Relaxed structures: Pm-3m ThRh3(110) on Pm-3m LaSn3(110)

4 cells of ThRh3(110) on 3 of LaSn3(110), with [001] along [1-11]; the film is strained by +1.1% and +1.1% in the plane and −0.8% along its normal. The learned potential PET-MAD placed the film on the substrate, for up to three pairs of terminations. DFT then relaxed up to 6 Å on each side of the interface, with the rest of the substrate held and the rest of the film rigid, and the same atoms of each slab alone.

The interface (12 La, 48 Rh, 36 Sn and 16 Th atoms), relaxed in r2SCAN+rVV10:
112
Lattice="4.7812 6.7616 0 -9.5623 6.7616 0 0 0 38.4" pbc="T T F"
Sn -4.785 3.388 7.497
Sn -0.004 3.388 7.497
Sn -4.785 10.15 7.497
La 0 0.006 7.869
La -4.781 6.767 7.869
La 0 6.767 7.869
Sn -2.39 1.873 9.091
Sn -2.389 4.894 9.088
Sn 2.392 4.894 9.088
Sn -7.171 8.635 9.091
Sn -2.39 8.635 9.091
Sn -2.389 11.656 9.088
Sn -0.001 -0.001 11.026
La -0.002 3.381 11.036
Sn -4.782 6.761 11.026
Sn -0.001 6.761 11.026
La -4.784 10.143 11.036
La -0.002 10.143 11.036
Sn -2.391 1.69 12.605
Sn -7.172 5.071 12.605
Sn -2.391 5.071 12.605
Sn 2.391 5.071 12.605
Sn -7.172 8.452 12.605
Sn -2.391 8.452 12.605
La 0 0 14.295
Sn -4.781 3.381 14.295
Sn 0 3.381 14.295
La -4.781 6.762 14.295
La 0 6.762 14.295
Sn -4.781 10.142 14.295
Sn -2.352 4.98 15.879
Sn -7.17 8.438 15.891
Sn -2.4 11.772 15.925
Sn 2.326 5.018 15.983
Sn 2.315 8.247 16.03
Sn -2.335 8.421 16.039
La -0.109 3.075 17.516
La -4.802 10.125 17.527
La -4.691 3.444 17.569
Sn -4.784 6.732 17.619
Sn -2.34 5.218 19.048
Sn -0.84 7.604 19.073
Sn -7.287 8.266 19.102
Sn -4.672 12.938 19.177
Sn -2.019 1.554 19.812
Sn -6.518 4.846 19.91
Sn 0.969 4.806 19.933
Sn -4.029 8.236 20.041
Rh -4.131 5.652 20.928
Rh -4.04 10.791 20.896
Rh 0.623 2.199 20.988
Rh 3.099 5.829 21.037
Rh -1.747 9.135 21.021
Rh -1.494 3.84 21.063
Rh 0.756 7.265 21.104
Rh -6.301 7.209 21.213
Th -4.054 3.123 22.442
Th -6.453 9.914 22.385
Rh -1.67 1.42 22.486
Rh -6.467 4.772 22.532
Rh 0.696 4.804 22.503
Th -1.702 6.487 22.451
Th -8.831 6.478 22.562
Rh -4.045 8.238 22.575
Rh -4.078 5.657 23.837
Rh 0.733 2.276 23.864
Rh -1.685 3.963 23.872
Rh 3.103 5.637 23.877
Rh 0.692 7.345 23.892
Rh -6.454 7.386 23.927
Rh -1.654 9.03 23.88
Rh -4.066 10.712 23.884
Th -1.67 1.425 25.341
Rh -4.053 3.107 25.344
Th 0.724 4.795 25.35
Rh -1.667 6.481 25.343
Rh -6.451 9.885 25.325
Th -6.444 4.802 25.358
Rh -8.837 6.495 25.39
Th -4.049 8.185 25.372
Rh 0.725 2.266 26.749
Rh -4.056 5.647 26.749
Rh 3.116 5.647 26.749
Rh -1.665 9.027 26.749
Rh -1.668 3.956 26.752
Rh -6.449 7.337 26.752
Rh 0.723 7.337 26.752
Rh -4.058 10.718 26.752
Rh -1.668 1.415 28.2
Th -4.058 3.108 28.198
Rh -6.449 4.796 28.2
Rh 0.722 4.796 28.2
Th -8.84 6.489 28.198
Th -1.668 6.489 28.198
Rh -4.059 8.177 28.2
Th -6.449 9.869 28.198
Rh 0.697 2.284 29.689
Rh -1.637 3.934 29.687
Rh -4.084 5.665 29.689
Rh 3.088 5.665 29.689
Rh -6.418 7.315 29.687
Rh 0.754 7.315 29.687
Rh -1.694 9.046 29.689
Rh -4.027 10.695 29.687
Rh -4.059 3.107 30.906
Rh -8.84 6.488 30.906
Rh -1.668 6.488 30.906
Rh -6.449 9.869 30.906
Th -1.667 1.421 30.965
Th -6.448 4.802 30.965
Th 0.724 4.802 30.965
Th -4.058 8.183 30.965

The strained slab of Pm-3m ThRh3(110) alone (48 Rh and 16 Th atoms), relaxed in r2SCAN+rVV10:
64
Lattice="4.7812 6.7616 0 -9.5623 6.7616 0 0 0 23.04" pbc="T T F"
Rh 0.598 2.294 6.684
Rh -1.599 3.848 6.685
Rh -4.189 5.679 6.685
Rh 2.983 5.679 6.685
Rh -6.386 7.233 6.684
Rh 0.786 7.233 6.684
Rh -1.792 9.056 6.684
Rh -3.99 10.61 6.685
Th -4.09 3.075 7.686
Th -8.871 6.454 7.686
Th -1.7 6.454 7.687
Th -6.48 9.836 7.687
Rh -1.699 1.383 7.819
Rh -6.481 4.764 7.82
Rh 0.691 4.764 7.819
Rh -4.09 8.145 7.82
Rh 0.744 2.192 9.303
Rh -1.752 3.957 9.303
Rh -4.037 5.573 9.303
Rh 3.135 5.573 9.303
Rh -6.533 7.337 9.303
Rh 0.639 7.338 9.303
Rh -1.647 8.954 9.303
Rh -4.143 10.719 9.303
Th -1.699 1.385 10.683
Rh -4.09 3.075 10.683
Th -6.481 4.765 10.683
Th 0.691 4.765 10.683
Rh -8.871 6.455 10.683
Rh -1.699 6.456 10.683
Th -4.09 8.146 10.683
Rh -6.481 9.836 10.683
Rh 0.693 2.23 12.107
Rh -1.7 3.92 12.11
Rh -4.088 5.611 12.107
Rh 3.083 5.611 12.107
Rh -6.481 7.301 12.11
Rh 0.691 7.301 12.11
Rh -1.698 8.992 12.107
Rh -4.091 10.682 12.11
Rh -1.701 1.379 13.559
Th -4.091 3.072 13.557
Rh -6.482 4.76 13.559
Rh 0.69 4.76 13.559
Th -8.872 6.453 13.557
Th -1.7 6.453 13.557
Rh -4.091 8.141 13.559
Th -6.481 9.833 13.557
Rh 0.665 2.248 15.047
Rh -1.669 3.898 15.045
Rh -4.117 5.629 15.047
Rh 3.055 5.629 15.047
Rh -6.45 7.279 15.045
Rh 0.722 7.279 15.045
Rh -1.726 9.01 15.047
Rh -4.059 10.66 15.045
Th -1.699 1.385 16.323
Rh -4.091 3.071 16.265
Th -6.481 4.766 16.323
Th 0.691 4.766 16.323
Rh -8.872 6.452 16.265
Rh -1.701 6.452 16.265
Th -4.09 8.147 16.323
Rh -6.482 9.833 16.265

The interface (12 La, 48 Rh, 36 Sn and 16 Th atoms), relaxed in r2SCAN+rVV10:
112
Lattice="4.7812 6.7616 0 -9.5623 6.7616 0 0 0 38.4" pbc="T T F"
Sn -7.181 8.199 7.534
Sn -2.399 8.199 7.534
Sn 2.382 8.199 7.534
Sn -7.173 5.315 7.557
Sn -2.392 5.315 7.557
Sn 2.389 5.315 7.557
Sn -4.784 6.759 8.943
Sn -0.003 6.759 8.943
Sn 4.778 6.759 8.943
La -0.002 3.378 9.079
La -4.783 10.14 9.079
La -0.002 10.14 9.079
Sn -2.386 1.723 10.753
Sn -2.39 5.033 10.759
Sn 2.391 5.033 10.759
Sn -7.168 8.485 10.753
Sn -2.386 8.485 10.753
Sn -2.39 11.795 10.759
La 0 0 12.387
Sn -4.781 3.381 12.387
Sn 0 3.381 12.387
La -4.781 6.762 12.387
La 0 6.762 12.387
Sn -4.781 10.142 12.387
Sn -2.391 1.69 14.078
Sn -7.172 5.071 14.078
Sn -2.391 5.071 14.078
Sn 2.391 5.071 14.078
Sn -7.172 8.452 14.078
Sn -2.391 8.452 14.078
La -4.818 3.432 15.66
La 0.066 3.473 15.703
Sn -9.389 6.883 15.677
La -4.775 10.191 15.668
Sn -0.051 6.828 15.946
Sn -4.885 6.856 15.896
Sn 2.544 5.48 17.084
Sn -2.364 1.914 17.204
Sn -7.217 5.145 17.322
Sn -2.447 5.338 17.372
La 0.046 0.418 18.974
Sn 1.91 3.358 18.968
Sn -5.006 3.549 19.006
Sn -2.216 7.825 18.959
La -5.681 7.187 19.461
La 0.934 7.054 19.588
Sn -1.354 3.793 19.847
Sn -3.819 10.637 19.834
Rh -6.211 4.698 21.015
Rh -1.362 6.285 21.028
Rh -3.746 8.183 21.048
Rh -6.041 9.742 21.004
Rh -1.432 1.366 21.119
Rh -3.604 2.932 21.1
Rh 0.925 4.626 21.056
Rh -8.364 6.278 21.146
Th -3.746 5.511 22.424
Th 3.42 5.493 22.431
Rh 1.018 7.161 22.4
Rh -6.097 7.265 22.353
Th -1.325 8.915 22.434
Th 1.054 2.151 22.458
Rh -1.344 3.848 22.518
Rh -3.755 10.598 22.505
Rh -1.336 1.271 23.881
Rh -3.747 2.997 23.884
Rh -6.124 4.682 23.854
Rh 1.047 4.665 23.885
Rh -8.543 6.382 23.882
Rh -1.371 6.369 23.871
Rh -3.709 8.056 23.866
Rh -6.118 9.749 23.865
Rh 1.057 2.13 25.328
Th -1.346 3.826 25.33
Rh -3.74 5.527 25.312
Rh 3.431 5.518 25.316
Th -6.118 7.212 25.27
Th 1.042 7.207 25.284
Rh -1.332 8.902 25.32
Th -3.73 10.591 25.327
Rh -1.339 1.293 26.715
Rh -3.732 2.983 26.718
Rh -6.121 4.674 26.715
Rh 1.051 4.674 26.715
Rh -8.513 6.364 26.718
Rh -1.342 6.364 26.718
Rh -3.73 8.054 26.715
Rh -6.123 9.745 26.718
Th 1.049 2.135 28.164
Rh -1.342 3.823 28.166
Th -3.732 5.516 28.164
Th 3.439 5.516 28.164
Rh -6.123 7.204 28.166
Rh 1.049 7.204 28.166
Th -1.342 8.896 28.164
Rh -3.733 10.585 28.166
Rh -1.367 1.311 29.655
Rh -3.701 2.961 29.653
Rh -6.149 4.692 29.655
Rh 1.023 4.692 29.655
Rh -8.482 6.342 29.653
Rh -1.311 6.342 29.653
Rh -3.758 8.073 29.655
Rh -6.092 9.723 29.653
Rh 1.048 2.134 30.872
Th -1.341 3.829 30.931
Rh -3.733 5.515 30.872
Rh 3.439 5.515 30.872
Th -6.122 7.21 30.931
Th 1.05 7.21 30.931
Rh -1.342 8.896 30.872
Th -3.732 10.591 30.931

The interface (12 La, 48 Rh, 36 Sn and 16 Th atoms), relaxed in r2SCAN+rVV10:
112
Lattice="4.7812 6.7616 0 -9.5623 6.7616 0 0 0 38.4" pbc="T T F"
Sn -7.196 8.316 7.308
Sn -2.415 8.316 7.308
Sn 2.366 8.316 7.308
Sn -4.81 6.716 8.334
Sn -0.029 6.716 8.334
Sn -4.81 13.478 8.334
La -0.007 3.381 8.851
La -4.788 10.143 8.851
La -0.006 10.143 8.851
Sn -7.167 8.202 10.279
Sn -2.385 8.202 10.279
Sn 2.396 8.202 10.279
Sn -2.394 5.01 10.531
Sn 2.387 5.01 10.531
Sn -2.394 11.772 10.531
La -0.001 0.038 12.131
Sn -4.789 3.389 12.086
Sn -0.008 3.389 12.086
La -4.782 6.799 12.131
La -0.001 6.799 12.131
Sn -4.789 10.15 12.086
Sn -2.391 1.69 13.738
Sn -7.172 5.071 13.738
Sn -2.391 5.071 13.738
Sn 2.391 5.071 13.738
Sn -7.172 8.452 13.738
Sn -2.391 8.452 13.738
Sn 0.04 6.839 15.326
La -4.753 3.415 15.4
La 0.043 3.46 15.441
La -4.813 10.226 15.412
Sn -9.52 6.764 15.528
Sn -4.851 6.789 15.6
Sn -2.568 8.424 16.909
Sn -2.228 1.609 16.968
Sn -2.498 5.193 16.993
Sn -7.129 8.329 17.008
Sn 2.388 5.255 17.133
Sn -7.046 5.007 17.162
La -0.199 6.976 18.459
Sn -4.314 3.27 18.877
La -9.165 6.595 18.986
Sn -5.868 10.162 19.207
La -5.146 6.804 19.561
Sn -2.34 5.155 19.904
Sn 0.155 3.167 19.998
Sn -2.48 9.982 20.077
Sn 2.225 6.713 20.348
Rh -2.454 2.648 20.947
Rh -4.919 4.277 21.21
Rh -0.055 5.641 21.242
Rh -7.26 5.745 21.208
Rh -2.54 7.493 21.219
Rh 2.268 4.168 21.262
Rh -4.744 9.144 21.283
Rh -0.351 0.9 21.413
Rh -4.901 6.684 22.571
Th -7.258 8.342 22.637
Th -0.079 8.356 22.56
Rh -0.079 3.277 22.691
Rh -2.423 10.007 22.698
Th -4.838 11.706 22.686
Th -2.507 4.957 22.947
Rh 2.289 6.594 22.865
Rh -0.065 0.704 24.117
Rh -2.473 2.375 24.061
Rh -4.898 4.092 24.093
Rh 2.317 4.089 24.106
Rh -7.257 5.81 24.075
Rh -0.089 5.831 24.111
Rh -2.456 7.538 24.095
Rh -4.88 9.195 24.086
Th -4.889 6.67 25.514
Rh -7.27 8.338 25.548
Rh -0.094 8.353 25.535
Th -0.081 3.261 25.555
Th 2.294 6.651 25.609
Th -2.487 10.036 25.572
Rh -4.862 11.72 25.57
Rh -2.49 4.963 25.653
Rh -0.093 0.737 26.968
Rh -2.486 2.427 26.971
Rh -4.874 4.118 26.968
Rh 2.298 4.118 26.968
Rh -7.267 5.808 26.971
Rh -0.095 5.808 26.971
Rh -2.483 7.499 26.968
Rh -4.876 9.189 26.971
Rh -0.095 3.267 28.419
Th -2.486 4.96 28.417
Rh -4.877 6.648 28.419
Rh 2.295 6.648 28.419
Th -7.267 8.341 28.417
Th -0.095 8.341 28.417
Rh -2.486 10.029 28.419
Th -4.876 11.721 28.417
Rh -0.121 0.756 29.907
Rh -2.454 2.405 29.906
Rh -4.902 4.136 29.907
Rh 2.27 4.136 29.907
Rh -7.236 5.786 29.906
Rh -0.064 5.786 29.906
Rh -2.511 7.517 29.907
Rh -4.845 9.167 29.906
Rh -2.486 4.959 31.125
Rh -7.267 8.34 31.125
Rh -0.095 8.34 31.125
Rh -4.877 11.721 31.125
Th -0.094 3.273 31.183
Th -4.875 6.654 31.183
Th 2.296 6.654 31.183
Th -2.485 10.035 31.183
